Relaxed structures from a DFT study of an O vacancy near the interface of amorphous SiO2 on amorphous InGaZnO4 (model 2)

They can include metastable forms and reference structures, such as a clean host or a free molecule. Learned potentials proposed many of the starting structures, and made any amorphous part.

A reaction's end (Ga20HIn20O149Si35Zn20, charge +1), relaxed in HSE06:
245
Lattice="11 0 0 0 11 0 0 0 26.7144" pbc="T T T"
In 8.336 5.683 0.029
O 6.941 1.407 0.136
In 10.986 9.035 0.056
O 3.542 9.054 0.125
Zn 8.995 1.148 0.185
O 7.215 3.897 0.532
Zn 10.704 3.503 0.591
O 6.721 6.861 0.726
Zn 5.854 0.083 0.895
O 6.802 9.429 0.898
O 9.726 10.552 0.962
Ga 2.54 10.517 1.065
Zn 2.676 7.571 1.21
O 9.781 7.867 1.345
Zn 2.332 2.577 1.685
O 3.974 6.261 1.696
O 4.211 0.042 1.775
O 9.504 2.397 1.754
O 1.46 9.178 1.794
O 0.979 4.08 2
O 9.051 5.332 2.045
O 1.601 0.859 2.1
In 8.506 9.242 2.245
Zn 10.723 6.523 2.291
Zn 10.534 0.746 2.399
In 7.895 3.435 2.578
In 5.736 6.666 2.572
O 1.493 6.827 2.925
O 3.469 3.331 2.984
In 2.853 5.266 3.169
O 6.596 2.045 3.395
O 7.459 7.658 3.433
Ga 4.541 10.28 3.446
O 8.926 10.83 3.522
O 6.76 5.089 3.624
Ga 1.619 8.579 3.61
O 3.514 8.779 3.718
In 0.072 3.614 3.787
Ga 8.493 6.002 3.775
O 6.334 10.219 3.756
Zn 4.792 2.415 4.007
Zn 1.897 0.759 4.115
O 0.203 1.655 4.255
Ga 7.358 0.677 4.395
O 9.155 4.05 4.364
O 4.43 6.274 4.411
O 10.062 6.714 4.395
O 3.806 0.636 4.479
O 0.891 9.999 4.586
Zn 10.096 0.135 5.127
O 1.521 4.659 5.062
Zn 6.869 8.696 5.08
Ga 5.742 5.161 5.296
Ga 3.701 7.727 5.443
O 1.77 7.786 5.525
O 8.61 1.338 5.638
O 4.563 3.691 5.571
O 5.022 9.018 5.944
Ga 2.769 3.696 6.103
In 0.238 6.354 6.074
O 6.627 6.723 6.124
O 8.272 9.575 6.096
O 6.139 0.973 6.239
In 9.01 3.239 6.368
O 7.047 4.224 6.374
Ga 1.078 9.491 6.433
In 4.294 0.043 6.464
O 2.488 1.878 6.478
O 0.023 0.007 6.905
O 9.542 5.305 7.074
O 3.929 6.746 7.054
Zn 6.141 2.708 7.235
O 2.681 9.872 7.24
Zn 7.828 0.391 7.258
Ga 7.727 5.783 7.297
Ga 0.897 1.514 7.42
O 10.849 3.009 7.386
O 10.84 8.351 7.417
Zn 5.56 7.762 7.469
Ga 9.018 8.825 7.549
O 2.77 4.197 7.864
O 8.011 2.295 8.125
O 1.012 6.134 8.16
O 8.19 7.379 8.326
Ga 2.928 5.994 8.367
O 4.368 0.577 8.54
Zn 3.334 2.439 8.537
Zn 10.887 4.558 8.553
O 8.364 10.127 8.759
O 5.248 3.074 8.932
O 7.166 5.214 9.037
O 5.42 8.781 9.024
O 1.672 1.531 9.124
In 3.51 9.656 9.138
Ga 0.596 7.823 9.195
O 2.518 7.733 9.558
Ga 8.542 2.73 9.814
O 4.117 5.751 9.839
Ga 8.649 6.183 9.821
Ga 5.602 4.649 9.872
O 0.476 9.585 10.003
Zn 9.818 10.602 9.994
O 9.494 4.398 10.15
O 9.911 1.545 10.208
O 10.263 7.1 10.226
In 7.046 9.038 10.235
In 5.214 1.25 10.299
Ga 0.648 2.017 10.537
O 1.144 3.768 10.94
O 7.225 2.122 11.015
O 3.444 10.598 11.001
Ga 3.589 7.075 11.149
O 7.808 7.207 11.131
O 4.244 2.824 11.313
O 6.071 10.628 11.321
O 8.722 9.776 11.497
Ga 2.818 3.874 11.743
O 6.156 4.855 11.677
In 1.522 10.1 11.713
O 5.168 7.929 11.826
Zn 10.654 4.66 11.93
O 0.908 1.087 12.086
In 9.619 7.961 12.205
O 3.034 5.661 12.304
O 2.63 8.278 12.277
In 7.638 0.477 12.387
Zn 5.96 3.157 12.392
In 6.513 6.608 12.684
In 4.343 9.706 12.719
O 10.739 6.312 12.824
Zn 1.399 7.091 13.245
O 0.289 9.036 13.308
O 2.605 3.412 13.512
O 6.243 1.786 13.583
O 10.41 3.399 13.658
O 8.121 7.469 13.774
O 2.39 10.538 13.759
O 8.87 0.511 13.921
In 1.025 2.019 13.908
H 8.5 4.906 14.108
O 5.518 10.425 14.214
In 3.409 5.093 14.357
O 5.286 6.194 14.407
Si 1.124 9.855 14.474
Si 5.606 0.917 14.81
Si 9.406 3.968 14.812
O 0.124 0.029 15.001
O 2.151 6.542 15.11
Si 9.494 10.813 15.187
O 4.167 1.511 15.261
Si 8.218 7.922 15.335
O 9.097 9.263 15.369
O 8.412 2.884 15.485
Si 5.338 7.19 15.729
O 4.076 8.199 15.652
O 1.504 8.955 15.746
O 1.658 2.392 15.762
O 6.673 8.054 15.823
O 6.588 1.071 16.093
O 10.177 4.697 16.055
Si 2.555 7.793 16.085
Si 3.179 2.379 16.174
O 3.89 3.955 16.18
O 8.9 6.89 16.336
Si 8 1.721 16.539
O 9.127 0.571 16.554
O 5.119 6.167 16.955
Si 9.525 5.674 17.181
Si 4.701 4.692 17.446
O 3.198 1.946 17.712
O 2.547 7.536 17.656
O 5.992 3.854 17.826
O 7.981 2.302 18.04
O 8.36 4.931 18.01
O 10.583 6.251 18.24
O 0.77 0.798 18.436
Si 7.441 3.726 18.55
O 3.699 4.792 18.673
Si 2.041 1.778 18.823
Si 2.616 7.927 19.227
O 1.431 3.2 19.285
O 9.891 9.782 19.28
O 3.03 9.462 19.474
Si 10.876 0.059 19.583
Si 10.902 6.581 19.798
O 1.191 7.54 19.851
O 2.908 1.084 20.003
O 3.709 7.037 19.987
O 7.348 3.756 20.149
Si 3.843 5.449 20.155
O 9.946 1.145 20.364
O 0.163 5.161 20.547
O 9.744 7.458 20.518
Si 2.578 10.602 20.543
Si 9.322 9.015 20.636
O 0.983 10.502 20.636
Si 1.298 4.008 20.682
O 5.301 5.238 20.728
O 2.692 4.758 21.04
O 7.729 9.07 20.973
Si 6.507 4.409 21.37
Si 9.407 0.615 21.805
O 1.022 2.885 21.806
O 7.789 0.553 21.916
O 9.842 10.011 21.859
O 3.206 10.459 21.991
O 7.39 5.435 22.207
Si 7.266 10.024 22.23
O 5.853 3.241 22.262
O 5.676 9.89 22.309
O 10.044 1.557 22.944
Si 4.421 10.601 23.016
Si 0.473 2.285 23.188
O 4.864 1.099 23.391
O 9.632 4.983 23.399
O 8.804 7.389 23.359
Si 8.266 5.861 23.489
Si 5.29 2.624 23.616
O 7.854 9.722 23.719
O 1.382 1.224 24.024
O 3.938 3.361 24.178
O 0.485 3.49 24.247
O 0.938 6.013 24.282
Si 8.874 8.642 24.379
O 3.93 9.901 24.372
Si 10.781 4.901 24.499
O 6.438 2.806 24.755
O 3.22 7.345 24.794
O 10.309 9.14 24.841
O 7.526 5.6 24.87
Si 2.058 6.38 25.385
Si 4.018 8.642 25.359
O 5.592 8.282 25.453
Si 1.197 1.272 25.643
Si 3.449 3.527 25.702
O 8.175 8.138 25.786
O 2.758 4.967 25.91
O 10.214 4.915 26.039
O 10.778 1.826 26.182
O 2.362 2.375 26.247
O 1.532 10.812 26.24
Si 6.333 2.866 26.37
Si 6.754 8.204 26.535
O 1.311 7.152 26.589
O 4.735 3.163 26.665

A reaction's end (Ga20HIn20O149Si35Zn20, charge +1), relaxed in HSE06:
245
Lattice="11 0 0 0 11 0 0 0 26.7144" pbc="T T T"
In 8.35 5.671 0.033
O 6.961 1.392 0.143
In 0.009 9.04 0.062
O 3.545 9.06 0.12
Zn 9.018 1.145 0.202
O 7.234 3.885 0.529
Zn 10.726 3.501 0.611
O 6.74 6.855 0.735
Zn 5.877 0.071 0.91
O 6.834 9.421 0.907
O 9.761 10.554 0.98
Ga 2.559 10.531 1.092
Zn 2.698 7.577 1.221
O 9.809 7.865 1.353
Zn 2.352 2.592 1.727
O 4 6.281 1.735
O 4.243 0.019 1.796
O 9.516 2.396 1.753
O 1.486 9.181 1.809
O 0.992 4.089 2.026
O 1.647 0.87 2.141
O 9.064 5.338 2.057
Zn 10.752 6.53 2.311
In 8.536 9.24 2.258
Zn 10.576 0.759 2.414
In 7.925 3.446 2.588
In 5.772 6.675 2.598
O 3.492 3.355 3.025
O 1.518 6.842 2.963
In 2.887 5.292 3.218
O 6.623 2.057 3.4
O 7.49 7.665 3.46
Ga 4.57 10.286 3.482
O 8.949 10.828 3.532
Ga 1.648 8.604 3.63
O 6.786 5.1 3.663
O 3.541 8.783 3.75
In 0.111 3.633 3.833
Ga 8.525 6.007 3.8
O 6.365 10.219 3.788
Zn 4.827 2.431 4.033
Zn 1.93 0.823 4.22
O 0.188 1.659 4.238
Ga 7.391 0.688 4.391
O 9.182 4.066 4.383
O 10.095 6.717 4.425
O 3.865 0.654 4.5
O 4.47 6.291 4.451
O 0.94 10.017 4.622
Zn 10.108 0.128 5.135
O 1.558 4.673 5.115
Zn 6.894 8.711 5.123
Ga 5.775 5.186 5.345
Ga 3.728 7.747 5.472
O 8.627 1.357 5.642
O 4.604 3.692 5.625
O 1.798 7.801 5.577
O 5.03 9.047 5.99
Ga 2.799 3.653 6.144
In 0.271 6.361 6.115
O 8.314 9.595 6.125
O 6.664 6.773 6.182
O 6.157 1.012 6.269
O 2.395 1.844 6.315
In 9.027 3.259 6.386
O 7.084 4.277 6.427
In 4.304 0.122 6.52
Ga 1.122 9.5 6.471
O 0.005 10.985 6.916
O 9.589 5.319 7.111
O 3.948 6.725 7.075
Zn 7.834 0.418 7.263
Zn 6.147 2.748 7.257
Ga 7.783 5.839 7.34
O 2.707 9.943 7.292
Ga 0.898 1.504 7.393
O 10.866 3.015 7.402
Zn 5.546 7.781 7.502
O 10.905 8.356 7.495
Ga 9.097 8.89 7.578
O 2.809 4.143 7.91
O 8.038 2.309 8.135
O 1.055 6.128 8.252
Ga 2.965 5.961 8.388
O 8.346 7.418 8.374
O 4.433 0.695 8.618
Zn 10.952 4.53 8.599
O 8.369 10.162 8.787
Zn 3.324 2.511 8.857
O 5.44 3.159 9.015
O 1.648 1.442 9.081
O 7.18 5.363 9.09
O 5.417 8.789 9.062
In 3.565 9.789 9.182
Ga 0.627 7.822 9.28
O 2.545 7.815 9.595
Ga 8.574 2.739 9.813
O 4.145 5.78 9.876
Ga 8.703 6.247 9.864
Ga 5.678 4.716 9.955
Zn 9.787 10.658 10.047
O 0.379 9.555 10.103
O 9.947 1.573 10.173
O 9.456 4.436 10.167
In 7.039 9.118 10.236
In 5.348 1.502 10.401
O 10.365 7.047 10.444
Ga 0.69 1.999 10.504
O 3.696 2.703 10.831
O 1.027 3.81 10.854
O 7.369 2.242 11.149
Ga 3.59 7.146 11.123
O 3.393 10.601 11.068
O 7.824 7.273 11.161
O 6.046 10.735 11.265
Ga 2.721 3.948 11.646
O 8.66 9.844 11.564
In 1.497 10.11 11.739
O 6.085 4.772 11.786
Zn 10.516 4.514 11.898
O 5.173 7.965 11.853
O 0.851 1.086 12.081
In 9.571 8.054 12.243
O 2.912 5.724 12.258
O 2.638 8.316 12.32
In 7.533 0.503 12.472
In 6.497 6.586 12.657
In 4.327 9.745 12.727
Zn 7.205 3.561 12.895
O 10.719 6.201 13.003
Zn 1.491 7.069 13.217
O 0.237 8.965 13.313
O 2.577 3.418 13.405
O 6.169 1.979 13.509
O 10.348 3.359 13.577
O 8.169 7.287 13.812
O 2.278 10.544 13.815
In 1.015 2.022 13.88
H 10.444 5.966 13.907
O 8.786 0.597 13.994
O 5.563 10.577 14.105
In 3.428 5.035 14.283
O 5.223 6.184 14.363
Si 1.024 9.821 14.503
Si 9.085 3.819 14.552
Si 5.575 1.077 14.723
O 0.023 10.983 15.043
O 2.115 6.466 15.076
O 4.096 1.563 15.177
O 9.017 9.234 15.211
Si 9.395 10.798 15.209
Si 8.109 7.924 15.317
O 9.746 5.009 15.554
O 6.536 8.146 15.634
O 3.975 8.202 15.562
O 1.617 2.474 15.724
O 8.601 2.78 15.689
Si 5.248 7.208 15.656
O 1.388 8.865 15.742
Si 2.486 7.735 16.044
O 6.502 1.187 16.05
Si 3.139 2.408 16.143
O 3.855 3.978 16.168
O 8.636 7.047 16.54
O 8.954 0.389 16.638
Si 7.939 1.643 16.622
O 5.099 6.204 16.91
Si 9.364 5.689 17.011
Si 4.677 4.728 17.42
O 2.567 7.471 17.608
O 3.167 1.902 17.654
O 5.963 3.878 17.784
O 8.374 4.781 17.883
O 10.543 6.129 18.033
O 7.844 2.198 18.128
O 0.761 0.734 18.395
Si 7.391 3.687 18.532
O 3.693 4.807 18.662
Si 2.028 1.718 18.782
O 1.417 3.136 19.238
Si 2.56 7.88 19.177
O 9.885 9.732 19.226
O 2.98 9.413 19.424
Si 10.87 0.001 19.552
Si 10.826 6.497 19.609
O 1.096 7.483 19.691
O 2.909 1.029 19.951
O 3.618 7.015 20.011
O 7.308 3.832 20.121
Si 3.789 5.43 20.165
O 9.945 1.087 20.333
O 9.661 7.373 20.334
O 0.101 5.099 20.395
Si 2.573 10.555 20.51
Si 1.238 3.959 20.62
Si 9.292 8.94 20.558
O 0.977 10.464 20.616
O 5.231 5.236 20.784
O 7.708 9.008 20.936
O 2.62 4.719 21.005
Si 6.478 4.429 21.379
Si 9.417 0.536 21.773
O 0.958 2.857 21.764
O 9.834 9.921 21.793
O 7.799 0.492 21.874
O 3.222 10.421 21.95
O 7.373 5.449 22.211
Si 7.271 9.97 22.201
O 5.876 3.227 22.261
O 5.681 9.85 22.294
O 10.061 1.46 22.923
Si 4.427 10.573 22.99
Si 0.462 2.244 23.167
O 4.87 1.077 23.35
O 9.634 4.969 23.388
O 8.834 7.372 23.353
Si 8.272 5.852 23.488
Si 5.304 2.597 23.61
O 7.869 9.69 23.691
O 1.396 1.214 24.021
O 3.956 3.336 24.178
O 0.466 3.46 24.213
O 0.951 5.983 24.294
O 3.932 9.881 24.348
Si 8.892 8.626 24.374
Si 10.783 4.877 24.491
O 6.449 2.769 24.754
O 3.229 7.336 24.799
O 10.321 9.135 24.844
O 7.537 5.593 24.87
Si 2.071 6.364 25.394
Si 4.025 8.638 25.359
O 5.602 8.287 25.467
Si 1.214 1.273 25.645
Si 3.47 3.513 25.705
O 8.185 8.127 25.779
O 2.786 4.957 25.911
O 10.22 4.89 26.033
O 10.796 1.828 26.184
O 2.376 2.374 26.249
O 1.549 10.818 26.258
Si 6.353 2.849 26.371
Si 6.771 8.199 26.542
O 1.33 7.137 26.602
O 4.756 3.151 26.667
